Relaxed surfaces of Sc3B4Si (P-6m2)

Miller indices refer to the conventional cell with roughly a = 3.2 Å, c = 10.9 Å. A slab's termination, or an adsorbate's site, needn't be the most stable one. Unless it was free, the lattice is the bulk crystal's, which may come from another functional.

A (10-13) slab (20 B, 15 Sc and 5 Si atoms), relaxed in r2SCAN with the first 11 atoms held:
40
Lattice="3.1519 0 0 1.576 13.979 0 0 0 24.6187" pbc="T T F"
B 1.576 8.271 10.532
Si 3.152 2.459 11.944
B 3.152 11.682 11.875
B 1.576 7.215 12.013
Sc 1.576 13.604 12.141
Sc 3.152 9.182 12.313
Sc 1.576 4.76 12.485
B 1.576 11.158 12.619
B 3.152 6.672 12.744
B 1.576 10.083 14.087
Si 1.576 0.86 14.156
Sc 3.152 2.691 7.392
B 1.576 0.937 7.627
Si 3.152 5.448 7.677
B 1.576 10.489 7.832
Sc 3.152 12.392 7.836
Sc 1.576 8.017 8.059
B 3.152 0.406 8.219
B 3.152 9.929 8.332
Si 1.576 4.248 9.34
B 1.576 13.296 9.668
B 3.152 8.793 9.801
Sc 1.576 1.312 9.947
Sc 1.576 10.811 10.148
Sc 3.152 6.401 10.291
B 3.152 12.78 10.405
B 3.152 5.631 14.223
Sc 3.152 11.997 14.355
Sc 1.576 7.571 14.478
Sc 3.152 3.147 14.65
B 3.152 9.595 14.831
B 1.576 5.092 14.936
Si 1.576 13.578 16.004
B 3.152 8.442 16.305
B 1.576 4.013 16.394
Sc 1.576 10.328 16.519
Sc 3.152 5.98 16.784
B 1.576 7.88 16.8
B 3.152 3.452 16.945
Sc 1.576 1.683 17.059

A (0001) slab (4 B, 3 Sc and 1 Si atoms), relaxed in r2SCAN with the first 3 atoms held:
8
Lattice="3.1519 0 0 -1.576 2.7297 0 0 0 24.0476" pbc="T T F"
B 1.576 0.91 11.334
B 0 1.82 11.345
Sc 0 0 13.115
Si 0 1.82 7.439
Sc 0 0 9.604
B 1.576 0.91 14.887
B 0 1.82 14.885
Sc 0 0 16.602

A (11-26) slab (36 B, 27 Sc and 9 Si atoms), relaxed in r2SCAN with the first 24 atoms held:
72
Lattice="5.4593 0 0 0 14.7569 0 0 0 24.9555" pbc="T T F"
Sc 2.73 14.401 11.08
B 1.82 12.076 11.192
B 3.64 12.085 11.199
Si 1.82 2.329 11.268
B 1.82 7.339 11.344
B 3.64 7.33 11.336
Sc 2.73 9.708 11.268
Sc 2.73 5.014 11.456
Sc 0 13.391 12.29
B 0.91 11.075 12.409
B 4.549 11.066 12.402
Si 4.549 1.319 12.478
B 0.91 6.321 12.546
Sc 0 8.698 12.478
B 4.549 6.329 12.554
Sc 0 4.004 12.666
Sc 2.73 12.382 13.5
B 1.82 10.056 13.612
B 3.64 10.065 13.619
Si 1.82 0.31 13.688
Sc 2.73 7.688 13.688
B 1.82 5.319 13.764
B 3.64 5.311 13.756
Sc 2.73 2.994 13.876
Sc 5.396 2.585 7.443
Sc 5.452 12.806 7.653
B 0.821 0.376 7.775
B 4.635 0.376 7.787
Sc 5.421 8.309 7.818
B 0.805 10.465 7.95
B 4.629 10.468 7.954
Si 3.565 4.553 8.288
Sc 2.739 1.626 8.501
Sc 2.719 11.739 8.811
B 1.827 14.105 8.794
B 3.633 14.109 8.806
B 1.824 9.393 8.912
B 3.603 9.394 8.916
Sc 2.69 7.069 9.061
Si 1.355 3.886 9.35
Sc 0.029 0.707 9.974
B 0.907 13.118 10.01
B 4.543 13.101 9.994
Si 4.458 3.24 10.149
B 0.891 8.329 10.103
B 4.535 8.349 10.115
Sc 5.451 10.751 10.15
Sc 5.375 6.024 10.215
Sc 5.375 11.371 14.74
Sc 5.451 6.645 14.806
B 4.535 9.047 14.84
Si 4.458 14.155 14.806
B 0.907 4.277 14.945
B 0.891 9.067 14.853
Sc 0.029 1.932 14.981
B 4.543 4.295 14.962
Si 1.355 13.509 15.606
Sc 2.69 10.326 15.894
B 1.824 8.003 16.044
B 3.603 8.001 16.039
B 3.633 3.286 16.149
Sc 2.719 5.657 16.145
B 1.827 3.291 16.162
Sc 2.739 1.012 16.454
Si 3.565 12.842 16.668
B 0.805 6.93 17.005
B 4.629 6.927 17.002
Sc 5.421 9.087 17.138
B 0.821 2.262 17.181
B 4.635 2.262 17.168
Sc 5.452 4.59 17.303
Sc 5.396 0.053 17.513
